Relaxed structures from a DFT study of the reaction N-H* + SiMe3(NMe2) → N-SiMe3* + HNMe2 (first ligand exchange) on aminated monoclinic HfO2(001), with 3.8 bridging NH2 and 3.8 bridging OH per nm²

They can include metastable forms and reference structures, such as a clean host or a free molecule. Learned potentials proposed many of the starting structures, and made any amorphous part.

A slab (C3H32Hf32N8O64Si), relaxed in r2SCAN+rVV10 with the first 40 atoms held:
140
Lattice="10.179 0 0 0 10.3684 0 0 0 30" pbc="T T F"
H 9.373 1.047 6
H 4.284 1.05 6.001
H 4.287 6.232 6
H 9.374 6.232 6.001
H 3.098 2.048 6.49
H 8.188 2.046 6.488
H 3.101 7.231 6.486
H 8.187 7.23 6.488
N 3.767 1.36 6.815
N 8.857 1.359 6.814
N 3.769 6.543 6.813
N 8.856 6.543 6.814
O 4.429 3.962 7.258
O 9.518 3.962 7.258
O 4.428 9.146 7.258
O 9.518 9.146 7.258
H 0.518 0.019 7.366
H 5.608 0.019 7.365
H 0.519 5.203 7.365
H 5.607 5.203 7.37
O 1.145 0.739 7.639
O 6.234 0.739 7.64
O 1.146 5.925 7.638
O 6.234 5.923 7.642
Hf 2.993 4.974 8.156
Hf 8.082 4.974 8.157
Hf 2.992 10.159 8.157
Hf 8.082 10.158 8.157
Hf 5.071 2.413 8.383
Hf 10.161 2.412 8.382
Hf 5.071 7.597 8.383
Hf 10.16 7.596 8.383
O 1.775 3.385 8.637
O 6.864 3.384 8.637
O 1.775 8.568 8.637
O 6.864 8.569 8.637
O 3.574 1.24 9.471
O 8.664 1.239 9.47
O 3.574 6.424 9.47
O 8.663 6.423 9.471
O 4.039 3.898 9.774
O 9.128 3.897 9.775
O 4.038 9.082 9.774
O 9.128 9.082 9.774
O 0.783 1.69 10.328
O 5.872 1.69 10.328
O 0.782 6.874 10.329
O 5.871 6.874 10.328
Hf 2.464 2.776 10.657
Hf 7.554 2.776 10.657
Hf 2.464 7.96 10.657
Hf 7.554 7.96 10.656
Hf 4.697 0.223 11.11
Hf 9.788 0.223 11.11
Hf 4.698 5.407 11.11
Hf 9.787 5.407 11.111
O 1.32 4.299 11.37
O 6.41 4.299 11.37
O 1.32 9.484 11.369
O 6.41 9.484 11.368
O 3.127 1.333 12.047
O 8.218 1.333 12.046
O 3.128 6.517 12.046
O 8.217 6.517 12.046
O 3.625 3.839 12.332
O 8.714 3.839 12.332
O 3.625 9.023 12.331
O 8.715 9.022 12.328
O 0.339 0.868 13.016
O 5.428 0.868 13.016
O 0.338 6.052 13.019
O 5.429 6.051 13.015
Hf 2.057 4.949 13.27
Hf 7.147 4.949 13.27
Hf 2.057 10.132 13.269
Hf 7.146 10.133 13.267
Hf 4.287 2.403 13.722
Hf 9.379 2.403 13.721
Hf 4.288 7.585 13.72
Hf 9.376 7.589 13.72
O 0.895 3.466 14.034
O 5.983 3.467 14.037
O 0.896 8.646 14.031
O 5.985 8.645 14.029
O 2.71 1.277 14.612
O 7.799 1.279 14.611
O 2.71 6.461 14.612
O 7.804 6.462 14.611
O 3.188 3.939 14.903
O 8.278 3.94 14.903
O 3.192 9.124 14.9
O 8.276 9.127 14.893
O 4.962 1.82 15.756
O 10.051 1.822 15.755
O 4.964 7.001 15.752
O 10.047 7.012 15.769
Hf 1.681 2.758 15.989
Hf 6.768 2.757 15.988
Hf 1.685 7.943 15.986
Hf 6.767 7.946 15.988
Hf 3.756 0.214 16.226
Hf 8.838 0.218 16.221
Hf 3.753 5.396 16.229
Hf 8.839 5.396 16.229
O 5.613 4.448 16.695
O 0.526 4.455 16.688
O 0.539 9.649 16.673
O 5.622 9.632 16.667
H 1.157 0 16.974
H 1.146 5.173 16.987
H 6.237 5.17 16.983
H 6.245 10.331 17
O 2.321 1.226 17.139
O 7.402 1.219 17.139
O 2.318 6.411 17.139
O 7.387 6.397 17.131
H 8.888 8.28 17.466
N 8.137 8.968 17.541
N 2.981 3.824 17.561
N 8.076 3.819 17.56
N 2.988 9.007 17.556
H 3.644 3.129 17.885
H 8.752 3.133 17.874
H 3.649 8.309 17.876
H 2.46 4.129 18.375
H 7.561 4.117 18.38
H 2.475 9.316 18.374
H 5.931 0.264 19.34
Si 7.967 9.21 19.27
H 8.816 1.173 19.426
H 5.497 8.921 19.448
H 10.157 0.016 19.511
C 9.128 0.206 19.832
H 7.822 6.795 19.783
C 6.226 9.67 19.765
H 9.496 7.345 19.862
C 8.464 7.614 20.112
H 9.138 0.297 20.922
H 6.169 9.754 20.854
H 8.401 7.692 21.201

A slab (C3H32Hf32N8O64Si), relaxed in r2SCAN+rVV10 with the first 40 atoms held:
140
Lattice="10.179 0 0 0 10.3684 0 0 0 30" pbc="T T F"
H 4.284 1.05 6.001
H 9.374 1.047 6
H 4.287 6.232 6
H 9.374 6.232 6.001
H 3.098 2.048 6.49
H 8.188 2.046 6.488
H 3.101 7.232 6.486
H 8.187 7.23 6.488
N 3.767 1.36 6.815
N 8.857 1.359 6.814
N 3.769 6.544 6.813
N 8.856 6.543 6.814
O 4.429 3.962 7.258
O 9.518 3.962 7.258
O 4.428 9.146 7.258
O 9.518 9.146 7.258
H 0.518 0.019 7.366
H 5.608 0.019 7.366
H 0.519 5.203 7.366
H 5.607 5.203 7.37
O 1.145 0.739 7.639
O 6.234 0.739 7.64
O 1.146 5.924 7.638
O 6.234 5.924 7.642
Hf 2.993 4.974 8.156
Hf 8.082 4.974 8.157
Hf 2.992 10.158 8.157
Hf 8.082 10.158 8.157
Hf 5.071 2.412 8.382
Hf 10.161 2.412 8.382
Hf 5.071 7.597 8.382
Hf 10.16 7.596 8.382
O 1.775 3.385 8.637
O 6.864 3.384 8.637
O 1.775 8.568 8.637
O 6.864 8.569 8.637
O 3.574 1.24 9.471
O 8.664 1.239 9.47
O 3.574 6.424 9.47
O 8.663 6.423 9.471
O 4.038 3.897 9.775
O 9.128 3.897 9.775
O 4.038 9.082 9.774
O 9.128 9.081 9.774
O 0.782 1.69 10.328
O 5.872 1.69 10.328
O 0.782 6.873 10.328
O 5.871 6.874 10.328
Hf 2.464 2.776 10.657
Hf 7.553 2.776 10.656
Hf 2.464 7.96 10.656
Hf 7.553 7.96 10.656
Hf 4.697 0.223 11.11
Hf 9.787 0.222 11.109
Hf 4.698 5.407 11.11
Hf 9.787 5.407 11.111
O 1.32 4.3 11.371
O 6.41 4.299 11.369
O 1.32 9.484 11.369
O 6.41 9.485 11.368
O 3.127 1.333 12.047
O 8.218 1.334 12.046
O 3.128 6.518 12.047
O 8.217 6.518 12.046
O 3.625 3.84 12.332
O 8.714 3.84 12.333
O 3.625 9.024 12.331
O 8.715 9.024 12.329
O 0.34 0.869 13.015
O 5.428 0.869 13.016
O 0.339 6.053 13.018
O 5.429 6.052 13.014
Hf 2.056 4.95 13.27
Hf 7.147 4.951 13.269
Hf 2.058 10.134 13.269
Hf 7.145 10.133 13.267
Hf 4.288 2.404 13.722
Hf 9.379 2.403 13.721
Hf 4.288 7.585 13.72
Hf 9.376 7.59 13.72
O 0.894 3.467 14.034
O 5.983 3.468 14.036
O 0.896 8.647 14.032
O 5.986 8.644 14.028
O 2.711 1.278 14.612
O 7.799 1.279 14.611
O 2.709 6.462 14.612
O 7.804 6.462 14.61
O 3.188 3.94 14.903
O 8.277 3.94 14.904
O 3.191 9.125 14.9
O 8.276 9.127 14.894
O 4.962 1.821 15.756
O 10.052 1.822 15.755
O 4.964 7.001 15.752
O 10.047 7.012 15.769
Hf 1.68 2.759 15.989
Hf 6.768 2.76 15.989
Hf 1.684 7.945 15.986
Hf 6.767 7.946 15.986
Hf 3.755 0.216 16.225
Hf 8.837 0.219 16.221
Hf 3.752 5.397 16.229
Hf 8.839 5.397 16.228
O 0.526 4.456 16.689
O 5.613 4.45 16.695
O 0.537 9.648 16.676
O 5.622 9.634 16.663
H 1.146 5.174 16.987
H 6.236 5.172 16.982
H 6.243 10.33 17
H 1.155 10.367 16.977
O 2.32 1.227 17.14
O 7.406 1.225 17.139
O 2.318 6.412 17.14
O 7.389 6.399 17.13
H 8.879 8.281 17.48
N 8.129 8.972 17.546
N 2.98 3.825 17.561
N 8.075 3.824 17.561
N 2.988 9.008 17.556
H 3.642 3.131 17.886
H 8.748 3.137 17.88
H 3.649 8.308 17.874
H 2.458 4.131 18.375
H 7.559 4.128 18.379
H 2.476 9.316 18.375
H 6.001 0.397 19.315
Si 7.948 9.228 19.272
H 8.945 1.136 19.395
H 5.461 9.085 19.425
H 0.022 10.265 19.55
C 6.231 9.789 19.746
C 9.179 0.162 19.835
H 7.654 6.833 19.818
H 9.357 7.279 19.892
C 8.345 7.616 20.136
H 6.17 9.881 20.834
H 9.163 0.284 20.921
H 8.285 7.715 21.222

A slab (C3H32Hf32N8O64Si), relaxed in r2SCAN+rVV10 with the first 40 atoms held:
140
Lattice="10.179 0 0 0 10.3684 0 0 0 30" pbc="T T F"
H 9.373 1.047 6
H 4.284 1.05 6.001
H 4.287 6.232 6
H 9.374 6.232 6.001
H 3.098 2.048 6.49
H 8.188 2.046 6.488
H 3.101 7.231 6.486
H 8.187 7.23 6.488
N 3.767 1.36 6.815
N 8.857 1.359 6.814
N 3.769 6.543 6.813
N 8.856 6.543 6.814
O 4.429 3.962 7.258
O 9.518 3.962 7.258
O 4.428 9.146 7.258
O 9.518 9.146 7.258
H 0.518 0.019 7.366
H 5.608 0.019 7.365
H 0.519 5.203 7.365
H 5.607 5.203 7.37
O 1.145 0.739 7.639
O 6.234 0.739 7.64
O 1.146 5.925 7.638
O 6.234 5.923 7.642
Hf 2.993 4.974 8.156
Hf 8.082 4.974 8.157
Hf 2.992 10.159 8.157
Hf 8.082 10.158 8.157
Hf 5.071 2.413 8.383
Hf 10.161 2.412 8.382
Hf 5.071 7.597 8.383
Hf 10.16 7.596 8.383
O 1.775 3.385 8.637
O 6.864 3.384 8.637
O 1.775 8.568 8.637
O 6.864 8.569 8.637
O 3.574 1.24 9.471
O 8.664 1.239 9.47
O 3.574 6.424 9.47
O 8.663 6.423 9.471
O 4.038 3.898 9.775
O 9.128 3.897 9.775
O 4.038 9.082 9.774
O 9.129 9.082 9.773
O 0.783 1.69 10.328
O 5.872 1.69 10.328
O 0.782 6.874 10.329
O 5.871 6.875 10.329
Hf 2.464 2.776 10.657
Hf 7.553 2.776 10.657
Hf 2.464 7.96 10.657
Hf 7.554 7.96 10.656
Hf 4.697 0.223 11.11
Hf 9.788 0.223 11.109
Hf 4.698 5.407 11.11
Hf 9.787 5.407 11.111
O 1.319 4.299 11.371
O 6.41 4.298 11.37
O 1.32 9.484 11.37
O 6.409 9.484 11.368
O 3.127 1.334 12.047
O 8.218 1.333 12.046
O 3.128 6.517 12.047
O 8.217 6.517 12.046
O 3.625 3.84 12.332
O 8.714 3.839 12.333
O 3.624 9.023 12.331
O 8.716 9.022 12.326
O 0.339 0.868 13.017
O 5.429 0.869 13.015
O 0.338 6.052 13.019
O 5.43 6.053 13.014
Hf 2.056 4.949 13.271
Hf 7.147 4.95 13.27
Hf 2.057 10.133 13.27
Hf 7.147 10.134 13.266
Hf 4.287 2.403 13.722
Hf 9.379 2.403 13.722
Hf 4.287 7.585 13.719
Hf 9.376 7.59 13.72
O 0.894 3.466 14.035
O 5.984 3.466 14.035
O 0.896 8.646 14.034
O 5.984 8.646 14.029
O 2.71 1.277 14.612
O 7.798 1.281 14.611
O 2.708 6.461 14.612
O 7.805 6.463 14.611
O 3.188 3.939 14.904
O 8.277 3.941 14.905
O 3.192 9.124 14.9
O 8.276 9.131 14.887
O 4.963 1.818 15.753
O 10.051 1.822 15.757
O 4.96 7.002 15.751
O 10.044 7.014 15.775
Hf 1.681 2.759 15.99
Hf 6.767 2.757 15.988
Hf 1.686 7.944 15.989
Hf 6.765 7.943 15.981
Hf 3.759 0.212 16.225
Hf 8.835 0.218 16.223
Hf 3.752 5.396 16.229
Hf 8.838 5.394 16.232
O 5.611 4.446 16.694
O 0.525 4.455 16.691
O 5.626 9.633 16.678
O 0.541 9.653 16.677
H 1.162 0.004 16.971
H 1.144 5.173 16.992
H 6.235 5.17 16.979
H 6.253 10.337 16.999
O 2.325 1.227 17.139
O 7.398 1.216 17.138
O 2.319 6.412 17.14
O 7.377 6.39 17.128
H 8.921 8.28 17.384
N 8.157 8.945 17.519
N 2.978 3.825 17.562
N 8.073 3.818 17.564
N 2.99 9.011 17.56
H 3.641 3.131 17.887
H 8.742 3.129 17.89
H 3.655 8.323 17.894
H 2.457 4.132 18.375
H 7.549 4.121 18.377
H 2.465 9.321 18.37
Si 7.952 8.979 19.26
H 5.751 7.855 19.352
H 5.538 9.609 19.388
H 8.042 1.064 19.619
H 8.533 6.599 19.586
H 9.989 7.602 19.643
H 9.668 0.365 19.659
C 6.159 8.788 19.751
C 8.627 0.21 19.967
C 8.939 7.545 19.951
H 6.066 8.75 20.84
H 8.922 7.523 21.044
H 8.61 0.2 21.06
